Relaxed point defects in Ti8C6MoSb2 (Cm)

Each is one defect in a periodic cell, named by the atoms that it adds and removes. Nearby atoms may have rearranged, and its site needn't be the most stable one. Unless it was free, the lattice is the bulk crystal's, which may come from another functional.

One interstitial He atom (C18HeMo3Sb6Ti24), relaxed in r2SCAN with the lattice free:
52
Lattice="1.7549 -0.0004 -9.2196 -6.2695 4.6823 -9.216 12.5392 0.001 18.4325" pbc="T T T"
Ti -0.011 3.137 -11.558
C 0.856 1.575 -10.477
C -1.804 3.137 -10.524
Ti -0.922 1.573 -9.23
Ti -3.588 3.137 -9.225
Ti 1.746 3.137 -9.224
C -0.021 3.137 -7.936
Mo 0.893 1.577 -6.899
Ti -1.809 3.137 -6.905
Sb -1.175 1.573 -4.644
Sb 2.585 1.553 -4.623
He 4.79 3.147 -3.781
Ti 3.563 0.016 -2.36
Ti 0.844 1.57 -2.354
Ti 3.507 3.138 -2.353
Ti 6.32 1.551 -2.334
C 1.789 0.024 -1.337
C 7.125 0.018 -1.261
C 4.479 1.589 -1.35
C 1.75 3.138 -1.331
C 7.148 3.138 -1.275
Ti 0.01 0.014 0.008
Ti 5.348 0.019 -0.014
Ti 2.672 1.585 -0.011
Ti 5.363 3.138 -0.031
C 0.902 1.582 1.225
C 3.567 0.027 1.265
C 6.255 1.585 1.276
C 3.556 3.138 1.282
Ti 1.782 0.03 2.323
Mo 7.163 0.015 2.317
Ti 4.477 1.592 2.319
Ti 1.75 3.138 2.322
Mo 7.205 3.138 2.314
Sb 5.583 3.137 4.536
Sb 5.092 0.018 4.573
Sb 8.85 0.043 4.593
Sb 9.251 3.139 4.586
Ti 7.113 0.023 6.862
Ti 12.59 0.043 6.881
Ti 9.832 1.577 6.856
Ti 7.154 3.138 6.873
C 10.748 0.004 7.866
C 8.059 1.569 7.88
Ti 8.941 0.008 9.205
Ti 6.28 1.579 9.224
C 7.171 0.011 10.442
C 7.212 3.138 10.44
C 12.525 0.008 10.493
C 9.837 1.565 10.481
Ti 10.746 0.001 11.535
Ti 8.052 1.563 11.54
